Relaxed structures from a DFT study of these cases:
- H2 adsorbed on amorphous SiO2 with 4.1 OH per nm², carrying the product of O-H* + Ru(tmm)(CO)3 → O-Ru(CO)3(tmm·H)*
- the reaction Ru(CO)3(tmm·H)* + H2 → RuH(CO)3* + tmm·H2 on amorphous SiO2 with 4.1 OH per nm², carrying the product of O-H* + Ru(tmm)(CO)3 → O-Ru(CO)3(tmm·H)*
- the reaction Ru(CO)3(tmm·H)* + H2 → RuH(CO)3(tmm·H)* + H* (with that H on an atom that held the fragment) on amorphous SiO2 with 4.1 OH per nm², carrying the product of O-H* + Ru(tmm)(CO)3 → O-Ru(CO)3(tmm·H)*
- the reaction Ru(CO)3(tmm·H)* + H2 → Ru(CO)2(tmm·H)(H2)* + CO on amorphous SiO2 with 4.1 OH per nm², carrying the product of O-H* + Ru(tmm)(CO)3 → O-Ru(CO)3(tmm·H)*

They can include metastable forms and reference structures, such as a clean host or a free molecule. Learned potentials proposed many of the starting structures, and made any amorphous part.

A slab (C7H20O63RuSi29), relaxed in r2SCAN+rVV10 with the first 34 atoms held:
120
Lattice="12.0481 0 0 -0.1842 12.0409 0 0 0 30" pbc="T T F"
H 6.495 8.504 6
H 1.397 2.37 6.221
H 5.891 4.253 6.189
H 11.44 11.547 6.236
O 0.269 11.59 6.618
O 0.771 2.226 6.933
O 8.161 3.645 7.092
H 10.634 4.226 7.212
Si 6.606 3.958 7.436
Si 6.571 8.685 7.449
Si 0.771 0.764 7.654
O 7.192 10.182 7.744
H 2.94 4.14 7.884
Si 9.444 3.98 8.027
O 5.941 2.668 8.148
O 7.549 7.546 8.092
O 5.076 8.57 8.086
O 2.237 0.405 8.21
O 6.488 5.182 8.481
O 9.145 0.083 8.704
O 11.695 0.874 8.784
O 9.067 5.368 8.81
O 3.884 10.753 8.875
O 9.703 2.679 8.951
Si 7.654 6.183 8.968
Si 7.948 10.878 9
Si 3.326 0.06 9.346
Si 10.2 1.178 9.301
Si 4.285 9.267 9.312
O 8.806 9.659 9.647
O 2.968 8.441 9.835
O 6.863 11.426 10.101
O 5.329 9.28 10.562
O 2.308 11.819 10.685
Si 3.024 4.297 9.33
O 3.027 5.893 9.45
O 4.469 1.163 9.658
Si 5.364 2.511 9.663
O 4.393 3.747 9.992
O 1.82 3.596 10.161
O 7.317 6.422 10.532
Si 2.855 7.017 10.567
O 6.542 2.596 10.783
O 10.354 1.104 10.903
Si 9.195 9.47 11.218
O 1.411 6.77 11.266
O 11.739 3.288 11.54
O 10.667 10.017 11.53
O 4.138 7.029 11.57
Si 1.307 3.317 11.674
O 9.005 7.955 11.71
Si 7.107 11.488 11.702
O 9.039 3.183 11.762
Si 10.458 2.381 11.906
Si 4.969 8.394 11.912
Si 7.614 2.426 11.987
Si 7.664 7.071 11.963
Si 2.007 0.279 12.144
O 7.975 0.851 12.06
O 8.161 10.345 12.105
O 1.954 1.916 12.223
O 0.328 11.794 12.395
O 6.413 7.979 12.499
O 1.71 4.574 12.653
Si 1.181 6.125 12.744
O 5.857 11.32 12.714
Si 11.394 10.608 12.849
O 3.987 9.249 12.863
O 7.966 6.012 13.137
O 11.725 6.145 13.348
O 2.771 11.613 13.258
O 10.722 1.868 13.403
O 0.179 9.35 13.43
O 7.082 2.771 13.472
O 1.963 7.204 13.692
O 5.007 5.195 13.857
O 10.311 11.286 13.885
Si 3.373 10.272 13.958
Si 1.154 8.46 14.38
H 8.004 10.334 14.403
Si 5.964 11.262 14.36
Si 10.296 0.76 14.496
Si 8.306 6.335 14.708
C 5.133 4.654 14.849
O 9.726 7.131 14.75
O 7.147 10.253 14.841
O 6.263 0.718 14.924
O 8.779 1.148 14.916
Si 7.341 1.926 14.867
Si 11.228 6.552 14.871
O 2.282 9.5 14.883
O 4.579 10.687 14.938
H 7.053 8.167 15.151
O 7.154 7.237 15.399
O 0.173 7.726 15.442
O 8.548 4.982 15.546
H 7.915 4.221 15.725
O 11.285 0.809 15.776
O 3.429 1.363 15.829
O 11.284 5.27 15.856
C 4.18 2.194 16.034
H 10.399 4.878 15.95
H 4.698 7.44 16.017
O 7.099 2.939 16.073
H 4.007 7.693 16.13
H 11.386 1.648 16.23
Ru 5.185 3.75 16.558
C 3.564 4.56 16.98
O 2.564 5.055 17.225
H 6.903 5.974 17.559
C 6.087 5.362 17.92
H 8.47 4.222 17.988
H 5.2 5.911 18.211
H 7.921 2.603 18.477
C 6.379 4.11 18.498
C 7.802 3.671 18.645
C 5.338 3.188 18.751
H 5.614 2.178 19.03
H 4.388 3.528 19.144
H 8.085 3.891 19.68

A slab (C7H20O63RuSi29), relaxed in r2SCAN+rVV10 with the first 34 atoms held:
120
Lattice="12.0481 0 0 -0.1842 12.0409 0 0 0 30" pbc="T T F"
H 6.495 8.504 6
H 1.397 2.37 6.221
H 5.891 4.253 6.189
H 11.44 11.547 6.236
O 0.269 11.59 6.618
O 0.771 2.226 6.933
O 8.161 3.645 7.092
H 10.634 4.226 7.212
Si 6.606 3.958 7.436
Si 6.571 8.685 7.449
Si 0.771 0.764 7.654
O 7.192 10.182 7.744
H 2.94 4.14 7.884
Si 9.444 3.98 8.027
O 5.941 2.668 8.148
O 7.549 7.546 8.092
O 5.076 8.57 8.086
O 2.237 0.405 8.21
O 6.488 5.182 8.481
O 9.145 0.083 8.704
O 11.695 0.874 8.784
O 9.067 5.368 8.81
O 3.884 10.753 8.875
O 9.703 2.679 8.951
Si 7.654 6.183 8.968
Si 7.948 10.878 9
Si 3.326 0.06 9.346
Si 10.2 1.178 9.301
Si 4.285 9.267 9.312
O 8.806 9.659 9.647
O 2.968 8.441 9.835
O 6.863 11.426 10.101
O 5.329 9.28 10.562
O 2.308 11.819 10.685
Si 3.021 4.296 9.331
O 3.021 5.893 9.45
O 4.468 1.164 9.66
Si 5.364 2.512 9.663
O 4.391 3.747 9.991
O 1.818 3.595 10.163
O 7.319 6.425 10.531
Si 2.854 7.017 10.567
O 6.545 2.6 10.78
O 10.353 1.1 10.903
Si 9.194 9.474 11.218
O 1.411 6.772 11.269
O 10.665 10.027 11.53
O 11.741 3.277 11.551
O 4.14 7.026 11.567
Si 1.308 3.317 11.678
O 9.008 7.959 11.711
Si 7.104 11.487 11.703
O 9.041 3.178 11.771
Si 10.457 2.371 11.915
Si 4.971 8.391 11.909
Si 7.611 2.426 11.987
Si 7.669 7.071 11.964
Si 2.011 0.281 12.143
O 7.97 0.852 12.058
O 8.162 10.347 12.107
O 1.962 1.918 12.228
O 0.331 11.803 12.403
O 6.415 7.978 12.499
O 1.708 4.576 12.655
Si 1.178 6.127 12.746
O 5.853 11.315 12.713
Si 11.393 10.615 12.848
O 3.982 9.245 12.857
O 7.973 6.009 13.131
O 11.722 6.151 13.349
O 2.77 11.612 13.261
O 10.721 1.853 13.411
O 0.184 9.359 13.424
O 7.069 2.771 13.469
O 1.962 7.205 13.695
O 5.021 5.192 13.803
O 10.328 11.295 13.9
Si 3.373 10.266 13.954
Si 1.152 8.461 14.378
H 8.005 10.354 14.426
Si 5.957 11.265 14.361
Si 10.267 0.77 14.517
Si 8.308 6.317 14.708
C 5.145 4.665 14.803
O 9.725 7.12 14.759
O 7.143 10.266 14.85
O 6.225 0.725 14.916
O 8.739 1.122 14.899
Si 7.313 1.925 14.866
Si 11.23 6.552 14.877
O 2.279 9.502 14.884
O 4.577 10.674 14.938
H 7.038 8.137 15.149
O 7.147 7.209 15.397
O 0.165 7.74 15.439
O 8.558 4.958 15.53
H 7.916 4.211 15.722
O 3.377 1.42 15.784
H 0.003 0.788 15.888
O 11.105 0.943 15.888
O 11.332 5.282 15.868
C 4.134 2.245 15.999
H 10.488 4.811 15.95
O 7.071 2.936 16.07
Ru 5.164 3.783 16.522
C 3.567 4.663 16.896
O 2.597 5.235 17.089
H 0.878 2.892 17.454
H 6.922 5.972 17.527
H 1.235 2.356 17.826
C 6.086 5.384 17.884
H 8.439 4.186 17.993
H 5.21 5.96 18.158
H 7.847 2.589 18.496
C 6.339 4.132 18.479
C 7.748 3.661 18.649
C 5.272 3.239 18.724
H 5.519 2.225 19.018
H 4.321 3.604 19.092
H 8.024 3.889 19.684

A slab (C7H18O63RuSi29), relaxed in r2SCAN+rVV10 with the first 34 atoms held:
118
Lattice="12.0481 0 0 -0.1842 12.0409 0 0 0 30" pbc="T T F"
H 6.495 8.504 6
H 1.397 2.37 6.221
H 5.891 4.253 6.189
H 11.44 11.547 6.236
O 0.269 11.59 6.618
O 0.771 2.226 6.933
O 8.161 3.645 7.092
H 10.634 4.226 7.212
Si 6.606 3.958 7.436
Si 6.571 8.685 7.449
Si 0.771 0.764 7.654
O 7.192 10.182 7.744
H 2.94 4.14 7.884
Si 9.444 3.98 8.027
O 5.941 2.668 8.148
O 7.549 7.546 8.092
O 5.076 8.57 8.086
O 2.237 0.405 8.21
O 6.488 5.182 8.481
O 9.145 0.083 8.704
O 11.695 0.874 8.784
O 9.067 5.368 8.81
O 3.884 10.753 8.875
O 9.703 2.679 8.951
Si 7.654 6.183 8.968
Si 7.948 10.878 9
Si 3.326 0.06 9.346
Si 10.2 1.178 9.301
Si 4.285 9.267 9.312
O 8.806 9.659 9.647
O 2.968 8.441 9.835
O 6.863 11.426 10.101
O 5.329 9.28 10.562
O 2.308 11.819 10.685
Si 3.023 4.297 9.33
O 3.024 5.893 9.451
O 4.469 1.164 9.658
Si 5.364 2.511 9.663
O 4.392 3.747 9.991
O 1.819 3.595 10.161
O 7.316 6.423 10.531
Si 2.855 7.017 10.568
O 6.541 2.597 10.784
O 10.352 1.102 10.903
Si 9.196 9.47 11.218
O 1.411 6.773 11.269
O 11.738 3.286 11.539
O 10.669 10.014 11.529
O 4.139 7.028 11.57
Si 1.306 3.316 11.674
O 9.004 7.955 11.71
Si 7.107 11.488 11.702
O 9.038 3.182 11.762
Si 10.456 2.379 11.906
Si 4.969 8.394 11.911
Si 7.612 2.427 11.988
Si 7.663 7.071 11.963
Si 2.007 0.279 12.144
O 7.972 0.852 12.061
O 8.164 10.347 12.104
O 1.954 1.916 12.223
O 0.327 11.794 12.392
O 6.413 7.981 12.499
O 1.705 4.574 12.653
Si 1.178 6.125 12.745
O 5.857 11.317 12.713
Si 11.397 10.606 12.847
O 3.985 9.249 12.861
O 7.962 6.011 13.136
O 11.721 6.149 13.346
O 2.769 11.612 13.26
O 10.721 1.864 13.403
O 0.187 9.351 13.426
O 7.082 2.772 13.475
O 1.962 7.199 13.697
O 4.98 5.217 13.925
O 10.315 11.282 13.885
Si 3.373 10.27 13.959
Si 1.156 8.459 14.382
H 8.006 10.334 14.412
Si 5.964 11.261 14.36
Si 10.296 0.755 14.495
Si 8.301 6.331 14.708
O 9.719 7.132 14.75
O 7.147 10.254 14.844
O 6.259 0.718 14.921
O 8.777 1.139 14.911
Si 7.341 1.922 14.867
C 5.124 4.662 14.906
Si 11.223 6.555 14.869
O 2.287 9.494 14.886
O 4.581 10.683 14.938
H 7.03 8.148 15.157
O 7.144 7.22 15.406
O 0.167 7.73 15.44
O 8.554 4.976 15.539
H 7.922 4.216 15.722
O 11.282 0.807 15.777
O 3.444 1.352 15.883
H 10.401 4.877 15.945
O 11.284 5.275 15.854
C 4.194 2.185 16.085
O 7.109 2.931 16.077
H 11.377 1.645 16.233
Ru 5.207 3.738 16.604
C 3.597 4.539 17.075
O 2.606 5.035 17.355
H 6.943 5.96 17.578
H 8.523 4.216 17.97
C 6.136 5.345 17.955
H 5.255 5.891 18.271
H 7.989 2.59 18.452
C 6.443 4.091 18.52
C 7.869 3.655 18.634
C 5.41 3.163 18.788
H 5.697 2.153 19.055
H 4.469 3.496 19.208
H 8.172 3.865 19.666

A slab (C6H20O62RuSi29), relaxed in r2SCAN+rVV10 with the first 34 atoms held:
118
Lattice="12.0481 0 0 -0.1842 12.0409 0 0 0 30" pbc="T T F"
H 6.495 8.504 6
H 1.397 2.37 6.221
H 5.891 4.253 6.189
H 11.44 11.547 6.236
O 0.269 11.59 6.618
O 0.771 2.226 6.933
O 8.161 3.645 7.092
H 10.634 4.226 7.212
Si 6.606 3.958 7.436
Si 6.571 8.685 7.449
Si 0.771 0.764 7.654
O 7.192 10.182 7.744
H 2.94 4.14 7.884
Si 9.444 3.98 8.027
O 5.941 2.668 8.148
O 7.549 7.546 8.092
O 5.076 8.57 8.086
O 2.237 0.405 8.21
O 6.488 5.182 8.481
O 9.145 0.083 8.704
O 11.695 0.874 8.784
O 9.067 5.368 8.81
O 3.884 10.753 8.875
O 9.703 2.679 8.951
Si 7.654 6.183 8.968
Si 7.948 10.878 9
Si 3.326 0.06 9.346
Si 10.2 1.178 9.301
Si 4.285 9.267 9.312
O 8.806 9.659 9.647
O 2.968 8.441 9.835
O 6.863 11.426 10.101
O 5.329 9.28 10.562
O 2.308 11.819 10.685
Si 3.026 4.299 9.33
O 3.038 5.896 9.453
O 4.469 1.162 9.657
Si 5.364 2.509 9.66
O 4.393 3.745 9.993
O 1.819 3.606 10.16
O 7.318 6.419 10.533
Si 2.854 7.018 10.569
O 6.549 2.594 10.77
O 10.358 1.108 10.903
Si 9.191 9.472 11.22
O 1.409 6.768 11.263
O 11.74 3.297 11.537
O 10.66 10.021 11.538
O 4.135 7.03 11.581
Si 1.308 3.323 11.674
O 9.005 7.955 11.711
Si 7.106 11.493 11.703
O 9.042 3.188 11.754
Si 10.461 2.387 11.903
Si 4.97 8.398 11.914
Si 7.618 2.427 11.974
Si 7.667 7.069 11.964
Si 2.001 0.283 12.141
O 7.985 0.854 12.053
O 8.151 10.341 12.105
O 1.954 1.92 12.215
O 0.318 11.806 12.389
O 6.412 7.975 12.499
O 1.711 4.58 12.655
Si 1.177 6.13 12.746
O 5.855 11.343 12.716
O 4 9.255 12.871
Si 11.388 10.621 12.854
O 7.959 6.012 13.144
O 2.76 11.606 13.25
O 10.723 1.88 13.402
O 7.068 2.78 13.449
O 11.724 6.148 13.352
O 0.182 9.371 13.438
O 1.959 7.216 13.685
O 10.302 11.303 13.885
Si 3.373 10.279 13.96
Si 1.155 8.47 14.383
H 8 10.365 14.422
Si 5.957 11.292 14.365
Si 10.287 0.778 14.496
H 5.421 4.473 14.639
Si 8.312 6.348 14.712
O 9.727 7.151 14.742
O 7.137 10.28 14.847
O 6.255 0.746 14.931
O 8.769 1.177 14.908
Si 7.329 1.956 14.857
Si 11.228 6.564 14.875
O 2.292 9.499 14.888
O 4.573 10.713 14.94
H 5.668 5.133 15.086
H 7.034 8.171 15.139
O 3.355 1.778 15.28
O 7.144 7.243 15.391
O 0.171 7.739 15.441
C 4.131 2.545 15.61
O 8.562 5.006 15.564
H 7.933 4.235 15.735
O 11.268 0.821 15.781
O 11.277 5.289 15.866
O 7.083 2.995 16.037
H 10.388 4.905 15.966
H 11.368 1.656 16.241
Ru 5.193 3.945 16.354
C 3.626 4.903 16.55
O 2.655 5.503 16.65
H 6.922 6.018 17.69
C 6.028 5.45 17.912
H 5.136 6.039 18.089
H 8.293 4.119 18.161
C 5.011 3.293 18.438
C 6.153 4.15 18.41
H 7.571 2.527 18.477
H 5.188 2.247 18.66
C 7.509 3.589 18.699
H 4.06 3.671 18.794
H 7.679 3.729 19.772

A slab (C6H20O62RuSi29), relaxed in r2SCAN+rVV10 with the first 34 atoms held:
118
Lattice="12.0481 0 0 -0.1842 12.0409 0 0 0 30" pbc="T T F"
H 6.495 8.504 6
H 1.397 2.37 6.221
H 5.891 4.253 6.189
H 11.44 11.547 6.236
O 0.269 11.59 6.618
O 0.771 2.226 6.933
O 8.161 3.645 7.092
H 10.634 4.226 7.212
Si 6.606 3.958 7.436
Si 6.571 8.685 7.449
Si 0.771 0.764 7.654
O 7.192 10.182 7.744
H 2.94 4.14 7.884
Si 9.444 3.98 8.027
O 5.941 2.668 8.148
O 7.549 7.546 8.092
O 5.076 8.57 8.086
O 2.237 0.405 8.21
O 6.488 5.182 8.481
O 9.145 0.083 8.704
O 11.695 0.874 8.784
O 9.067 5.368 8.81
O 3.884 10.753 8.875
O 9.703 2.679 8.951
Si 7.654 6.183 8.968
Si 7.948 10.878 9
Si 3.326 0.06 9.346
Si 10.2 1.178 9.301
Si 4.285 9.267 9.312
O 8.806 9.659 9.647
O 2.968 8.441 9.835
O 6.863 11.426 10.101
O 5.329 9.28 10.562
O 2.308 11.819 10.685
Si 3.026 4.299 9.33
O 3.037 5.896 9.453
O 4.469 1.162 9.657
Si 5.364 2.509 9.661
O 4.393 3.745 9.993
O 1.819 3.605 10.16
O 7.318 6.42 10.533
Si 2.854 7.018 10.569
O 6.548 2.594 10.772
O 10.357 1.107 10.903
Si 9.191 9.472 11.22
O 1.409 6.769 11.263
O 11.739 3.296 11.536
O 10.661 10.021 11.538
O 4.134 7.03 11.581
Si 1.308 3.322 11.673
O 9.005 7.955 11.711
Si 7.105 11.493 11.703
O 9.041 3.188 11.755
Si 10.46 2.387 11.903
Si 4.97 8.398 11.913
Si 7.618 2.426 11.975
Si 7.666 7.069 11.965
Si 2.001 0.283 12.141
O 7.984 0.854 12.053
O 8.151 10.341 12.106
O 1.953 1.92 12.215
O 0.318 11.806 12.388
O 6.412 7.975 12.499
O 1.71 4.58 12.654
Si 1.177 6.13 12.745
O 5.854 11.342 12.716
O 3.998 9.255 12.87
Si 11.39 10.62 12.853
O 7.958 6.011 13.143
O 2.759 11.607 13.251
O 10.723 1.879 13.402
O 11.722 6.149 13.35
O 0.184 9.369 13.436
O 7.07 2.779 13.452
O 1.959 7.214 13.685
O 10.306 11.3 13.886
Si 3.373 10.278 13.96
Si 1.156 8.469 14.382
H 7.998 10.358 14.42
Si 5.957 11.29 14.365
Si 10.289 0.775 14.496
H 5.413 4.47 14.665
Si 8.312 6.343 14.712
O 9.726 7.148 14.743
O 7.136 10.276 14.846
O 6.255 0.744 14.931
O 8.77 1.17 14.905
Si 7.332 1.951 14.857
Si 11.227 6.563 14.873
O 2.292 9.497 14.888
O 4.572 10.711 14.94
H 5.664 5.128 15.113
H 7.029 8.161 15.142
O 3.36 1.764 15.317
O 7.143 7.233 15.394
O 0.17 7.738 15.44
C 4.139 2.531 15.642
O 8.566 5 15.56
H 7.939 4.228 15.734
O 11.269 0.824 15.781
O 11.28 5.287 15.863
O 7.092 2.987 16.042
H 10.391 4.901 15.962
H 11.379 1.666 16.228
Ru 5.204 3.931 16.38
C 3.632 4.875 16.599
O 2.655 5.464 16.709
H 6.938 6.009 17.706
C 6.05 5.435 17.936
H 5.157 6.017 18.125
H 8.326 4.121 18.156
C 6.189 4.133 18.426
H 7.62 2.521 18.465
C 5.052 3.269 18.463
H 5.239 2.223 18.678
C 7.552 3.58 18.697
H 4.104 3.64 18.833
H 7.732 3.712 19.769
